Relaxed structures: I41md NbAs(001) on Fm-3m Cu(100)

5 cells of NbAs(001) on 9 of Cu(100), with [120] along [011]; the film is strained by −1.9% and −1.9% in the plane and +2.2% along its normal. The learned potential PET-MAD placed the film on the substrate, for up to three pairs of terminations. DFT then relaxed up to 6 Å on each side of the interface, with the rest of the substrate held and the rest of the film rigid, and the same atoms of each slab alone.

The interface (20 As, 63 Cu and 20 Nb atoms), relaxed in r2SCAN+rVV10:
103
Lattice="7.5718 0 0 0 7.5718 0 0 0 35.84" pbc="T T F"
Cu 0 2.523 6.644
Cu 2.524 2.523 6.644
Cu 5.048 2.523 6.644
Cu 0 5.047 6.644
Cu 2.524 5.047 6.644
Cu 5.048 5.047 6.644
Cu 0 7.57 6.644
Cu 2.524 7.57 6.644
Cu 5.048 7.57 6.644
Cu 1.261 1.261 8.362
Cu 3.785 1.261 8.362
Cu 6.309 1.261 8.362
Cu 1.261 3.784 8.362
Cu 3.785 3.784 8.362
Cu 6.309 3.784 8.362
Cu 1.261 6.308 8.362
Cu 3.785 6.308 8.362
Cu 6.309 6.308 8.362
Cu 0.001 0.001 10.139
Cu 2.525 0.001 10.139
Cu 5.048 0.001 10.139
Cu 0.001 2.525 10.139
Cu 2.525 2.525 10.139
Cu 5.048 2.525 10.139
Cu 0.001 5.049 10.139
Cu 2.525 5.049 10.139
Cu 5.048 5.049 10.139
Cu 1.262 1.262 11.893
Cu 3.786 1.262 11.893
Cu 6.31 1.262 11.893
Cu 1.262 3.786 11.893
Cu 3.786 3.786 11.893
Cu 6.31 3.786 11.893
Cu 1.262 6.31 11.893
Cu 3.786 6.31 11.893
Cu 6.31 6.31 11.893
Cu 0.001 0 13.687
Cu 5.049 0.007 13.669
Cu 0.004 2.523 13.668
Cu 2.518 2.534 13.67
Cu 5.038 2.518 13.673
Cu 5.053 5.041 13.669
Cu 2.535 5.055 13.673
Cu 7.568 5.05 13.668
Cu 2.524 7.568 13.668
Cu 1.289 1.294 15.418
Cu 6.277 1.291 15.424
Cu 3.788 3.789 15.401
Cu 1.299 6.284 15.425
Cu 6.283 6.277 15.416
Cu 3.759 1.24 15.461
Cu 1.233 3.819 15.454
Cu 6.335 3.757 15.457
Cu 3.814 6.34 15.461
Cu 0.001 7.566 16.95
Cu 4.974 2.492 17.186
Cu 2.481 2.607 17.161
Cu 5.087 4.976 17.172
Cu 2.602 5.088 17.178
Cu 5.084 0.032 17.313
Cu 0.027 2.489 17.319
Cu 7.543 5.077 17.319
Cu 2.493 7.555 17.333
Nb 0.007 0.046 19.366
Nb 3.102 1.551 19.399
Nb 6.068 3.133 19.402
Nb 1.519 4.527 19.407
Nb 4.489 6.102 19.4
As 0.774 2.277 20.348
As 6.815 5.383 20.349
As 5.344 0.807 20.359
As 3.794 3.827 20.364
As 2.245 6.851 20.358
Nb 0.009 3.829 22.325
Nb 3.034 5.343 22.349
Nb 1.524 0.796 22.352
Nb 4.556 2.315 22.35
Nb 6.065 6.862 22.354
As 3.794 0.043 23.362
As 6.827 1.563 23.361
As 2.277 3.073 23.36
As 5.312 4.585 23.36
As 0.763 6.095 23.361
Nb 5.309 0.801 25.337
Nb 0.766 2.315 25.337
Nb 3.795 3.83 25.337
Nb 6.823 5.344 25.337
Nb 2.28 6.858 25.337
As 0.008 0.042 26.346
As 3.037 1.556 26.346
As 6.066 3.07 26.346
As 1.522 4.585 26.346
As 4.551 6.099 26.346
Nb 3.793 0.041 28.346
Nb 6.821 1.555 28.346
Nb 2.278 3.07 28.346
Nb 5.307 4.584 28.346
Nb 0.764 6.099 28.346
As 1.519 0.797 29.322
As 4.547 2.312 29.322
As 0.004 3.826 29.322
As 3.033 5.34 29.322
As 6.062 6.855 29.322

The strained slab of I41md NbAs(001) alone (20 As and 20 Nb atoms), relaxed in r2SCAN+rVV10:
40
Lattice="7.5718 0 0 0 7.5718 0 0 0 23.04" pbc="T T F"
Nb 0.012 0.053 6.542
Nb 3.041 1.567 6.542
Nb 6.07 3.081 6.542
Nb 1.527 4.596 6.542
Nb 4.556 6.11 6.542
As 5.313 0.81 7.438
As 0.77 2.324 7.438
As 3.798 3.838 7.438
As 6.827 5.353 7.438
As 2.284 6.867 7.438
Nb 1.527 0.81 9.423
Nb 4.556 2.324 9.423
Nb 0.013 3.839 9.423
Nb 3.042 5.353 9.423
Nb 6.07 6.867 9.423
As 3.799 0.053 10.441
As 6.827 1.567 10.441
As 2.284 3.081 10.441
As 5.313 4.596 10.441
As 0.77 6.11 10.441
Nb 5.313 0.81 12.41
Nb 0.77 2.325 12.41
Nb 3.799 3.839 12.41
Nb 6.827 5.353 12.41
Nb 2.284 6.868 12.41
As 0.012 0.051 13.419
As 3.041 1.565 13.419
As 6.069 3.08 13.419
As 1.526 4.594 13.419
As 4.555 6.109 13.419
Nb 3.796 0.05 15.42
Nb 6.825 1.565 15.42
Nb 2.282 3.079 15.42
Nb 5.311 4.593 15.42
Nb 0.768 6.108 15.42
As 1.523 0.807 16.395
As 4.551 2.321 16.395
As 0.008 3.835 16.395
As 3.037 5.35 16.395
As 6.066 6.864 16.395
